Relaxed structures from a DFT study of NO adsorbed on Si-terminated NbSi2(10-12)

They can include metastable forms and reference structures, such as a clean host or a free molecule. Learned potentials proposed many of the starting structures, and made any amorphous part.

A slab (NNb27OSi60), relaxed in rev-vdW-DF2 with the first 45 atoms held:
89
Lattice="14.3393 0 0 -4.658 10.7008 0 0 0 22.5" pbc="T T F"
Si 10.837 1.617 6
Si 6.56 2.243 6.037
Si -0.275 5.184 6
Si 9.787 5.81 6.037
Si 2.952 8.751 6
Si -1.325 9.377 6.037
Si 13.782 0.504 6.487
Si 2.67 4.071 6.487
Si 5.897 7.638 6.487
Nb 8.364 0.541 6.881
Si 4.105 1.081 6.863
Nb 11.592 4.108 6.881
Si 7.332 4.648 6.863
Nb 0.479 7.674 6.881
Si 10.559 8.215 6.863
Nb 0.284 2.986 7.313
Nb 3.511 6.553 7.313
Nb 6.738 10.12 7.313
Nb 1.702 0.082 7.744
Nb 4.929 3.648 7.744
Nb 8.156 7.215 7.744
Si 9.119 3.031 7.763
Si -1.993 6.598 7.763
Si 1.234 10.165 7.763
Si 12.238 1.901 8.138
Si 1.126 5.468 8.138
Si 4.353 9.035 8.138
Si 6.803 2.023 8.588
Si 2.526 2.649 8.626
Si 10.03 5.59 8.588
Si 5.753 6.216 8.626
Si -1.082 9.157 8.588
Si 8.981 9.783 8.626
Si 9.748 0.911 9.076
Si -1.364 4.478 9.076
Si 1.863 8.045 9.076
Nb 4.331 0.947 9.47
Si 0.071 1.487 9.451
Nb 7.558 4.514 9.47
Si 3.298 5.054 9.451
Nb 10.785 8.081 9.47
Si 6.525 8.621 9.451
Nb 10.589 3.393 9.901
Nb -0.523 6.96 9.901
Nb 2.704 10.526 9.901
Nb 12.011 0.492 10.343
Si 5.09 3.422 10.324
Nb 0.892 4.051 10.31
Si 8.303 6.988 10.317
Nb 4.117 7.625 10.302
Si -2.782 10.562 10.344
Si 8.224 2.3 10.712
Si 11.457 5.859 10.702
Si 0.353 9.421 10.703
Si 2.741 2.446 11.245
Si 12.835 3.067 11.184
Si 5.948 5.993 11.244
Si 1.713 6.628 11.169
Si 9.215 9.547 11.173
Si 4.956 10.195 11.174
Si 5.712 1.275 11.707
Si 8.938 4.877 11.704
Si -2.16 8.416 11.671
Nb 3.537 4.96 12.035
Nb 6.747 8.492 12.04
Nb 0.335 1.361 12.081
Si 10.449 1.911 12.181
Si -0.658 5.466 12.227
Si 2.582 9.027 12.216
Nb 6.6 3.765 12.405
Nb 9.81 7.299 12.395
Nb 3.278 0.223 12.57
Nb 7.964 0.882 12.871
Si 1.129 3.821 12.947
Nb 11.2 4.446 12.853
Si 4.38 7.387 12.937
Nb 0.079 8.033 12.87
Si 12.34 0.172 13.024
Si 4.313 2.709 13.137
Si 7.414 6.178 13.198
Si 9.804 9.602 13.528
N 1.306 0.239 13.582
Si 12.744 2.546 13.59
Si 8.933 3.285 13.607
Si 1.759 6.224 13.569
Si -2.184 6.861 13.616
Si 4.994 9.791 13.572
Si 1.071 10.406 13.639
O 2.429 0.452 14.392

A slab (NNb27OSi60), relaxed in rev-vdW-DF2 with the first 45 atoms held:
89
Lattice="14.3393 0 0 -4.658 10.7008 0 0 0 22.5" pbc="T T F"
Si 10.837 1.617 6
Si 6.56 2.243 6.037
Si -0.275 5.184 6
Si 9.787 5.81 6.037
Si 2.952 8.751 6
Si -1.325 9.377 6.037
Si 13.782 0.504 6.487
Si 2.67 4.071 6.487
Si 5.897 7.638 6.487
Nb 8.364 0.541 6.881
Si 4.105 1.081 6.863
Nb 11.592 4.108 6.881
Si 7.332 4.648 6.863
Nb 0.479 7.674 6.881
Si 10.559 8.215 6.863
Nb 0.284 2.986 7.313
Nb 3.511 6.553 7.313
Nb 6.738 10.12 7.313
Nb 1.702 0.082 7.744
Nb 4.929 3.648 7.744
Nb 8.156 7.215 7.744
Si 9.119 3.031 7.763
Si -1.993 6.598 7.763
Si 1.234 10.165 7.763
Si 12.238 1.901 8.138
Si 1.126 5.468 8.138
Si 4.353 9.035 8.138
Si 6.803 2.023 8.588
Si 2.526 2.649 8.626
Si 10.03 5.59 8.588
Si 5.753 6.216 8.626
Si -1.082 9.157 8.588
Si 8.981 9.783 8.626
Si 9.748 0.911 9.076
Si -1.364 4.478 9.076
Si 1.863 8.045 9.076
Nb 4.331 0.947 9.47
Si 0.071 1.487 9.451
Nb 7.558 4.514 9.47
Si 3.298 5.054 9.451
Nb 10.785 8.081 9.47
Si 6.525 8.621 9.451
Nb 10.589 3.393 9.901
Nb -0.523 6.96 9.901
Nb 2.704 10.526 9.901
Nb 12.002 0.496 10.318
Si 5.108 3.424 10.307
Nb 0.885 4.051 10.294
Si 8.315 6.994 10.32
Nb 4.127 7.62 10.318
Si -2.792 10.564 10.342
Si 8.226 2.3 10.698
Si 11.44 5.873 10.707
Si 0.327 9.432 10.743
Si 2.753 2.437 11.2
Si 12.811 3.061 11.181
Si 6.003 6.019 11.211
Si 1.731 6.588 11.209
Si 9.169 9.555 11.243
Si 4.944 10.201 11.184
Si 5.699 1.28 11.674
Si 8.929 4.895 11.696
Si -2.152 8.482 11.745
Nb 0.283 1.371 12.006
Nb 3.589 4.91 11.991
Nb 6.748 8.51 12.053
Si 10.427 1.903 12.198
Si -0.701 5.511 12.199
Si 2.56 9.065 12.201
Nb 6.547 3.788 12.442
Nb 9.81 7.34 12.407
Nb 3.313 0.25 12.487
Nb 7.937 0.92 12.863
Si 0.747 3.748 12.942
Nb 11.171 4.464 12.865
Nb 0.125 7.98 12.883
Si 12.268 0.244 12.953
Si 4.315 7.437 12.959
Si 7.464 6.208 13.222
Si -3.726 9.763 13.217
O 4.793 3.798 13.535
Si 12.807 2.612 13.607
Si 3.405 2.815 13.65
Si 8.897 3.332 13.604
Si -2.199 6.872 13.636
Si 4.922 9.788 13.596
Si 1.031 10.412 13.631
N 2.242 4.326 13.747
Si 2.047 6.225 13.711

A slab (NNb27OSi60), relaxed in rev-vdW-DF2 with the first 45 atoms held:
89
Lattice="14.3393 0 0 -4.658 10.7008 0 0 0 22.5" pbc="T T F"
Si 10.837 1.617 6
Si 6.56 2.243 6.037
Si -0.275 5.184 6
Si 9.787 5.81 6.037
Si 2.952 8.751 6
Si -1.325 9.377 6.037
Si 13.782 0.504 6.487
Si 2.67 4.071 6.487
Si 5.897 7.638 6.487
Nb 8.364 0.541 6.881
Si 4.105 1.081 6.863
Nb 11.592 4.108 6.881
Si 7.332 4.648 6.863
Nb 0.479 7.674 6.881
Si 10.559 8.215 6.863
Nb 0.284 2.986 7.313
Nb 3.511 6.553 7.313
Nb 6.738 10.12 7.313
Nb 1.702 0.082 7.744
Nb 4.929 3.648 7.744
Nb 8.156 7.215 7.744
Si 9.119 3.031 7.763
Si -1.993 6.598 7.763
Si 1.234 10.165 7.763
Si 12.238 1.901 8.138
Si 1.126 5.468 8.138
Si 4.353 9.035 8.138
Si 6.803 2.023 8.588
Si 2.526 2.649 8.626
Si 10.03 5.59 8.588
Si 5.753 6.216 8.626
Si -1.082 9.157 8.588
Si 8.981 9.783 8.626
Si 9.748 0.911 9.076
Si -1.364 4.478 9.076
Si 1.863 8.045 9.076
Nb 4.331 0.947 9.47
Si 0.071 1.487 9.451
Nb 7.558 4.514 9.47
Si 3.298 5.054 9.451
Nb 10.785 8.081 9.47
Si 6.525 8.621 9.451
Nb 10.589 3.393 9.901
Nb -0.523 6.96 9.901
Nb 2.704 10.526 9.901
Nb 12.001 0.501 10.311
Si 5.085 3.443 10.333
Nb 0.907 4.058 10.326
Si 8.305 6.987 10.327
Nb 4.111 7.626 10.314
Si -2.783 10.565 10.341
Si 8.233 2.313 10.702
Si 11.441 5.878 10.707
Si 0.346 9.406 10.712
Si 2.748 2.386 11.248
Si 12.839 3.07 11.177
Si 1.725 6.633 11.203
Si 9.164 9.55 11.196
Si 4.955 10.183 11.162
Si 5.952 6.004 11.269
Si 5.786 1.337 11.558
Si -2.196 8.457 11.644
Si 8.93 4.904 11.707
Nb 0.3 1.386 12.039
Nb 3.51 4.936 12.046
Nb 6.762 8.515 12.056
Si 10.475 1.889 12.199
Si -0.629 5.414 12.188
Si 2.593 9.053 12.184
Nb 6.591 3.778 12.415
Nb 9.816 7.35 12.412
Nb 3.398 0.147 12.53
Nb 11.188 4.431 12.848
Si 12.281 0.215 12.948
Nb 7.978 0.914 12.859
Si 4.399 7.355 12.931
Si 1.15 3.806 12.987
Nb 0.006 8.158 12.953
Si 7.434 6.189 13.239
Si -3.822 9.814 13.185
Si 4.176 2.721 13.287
Si -2.197 6.751 13.51
Si 12.776 2.573 13.579
Si 8.939 3.3 13.58
Si 1.615 6.198 13.617
Si 5.048 9.868 13.569
N 0.21 9.99 13.933
Si 5.656 0.934 13.96
O -1.1 9.65 14.335
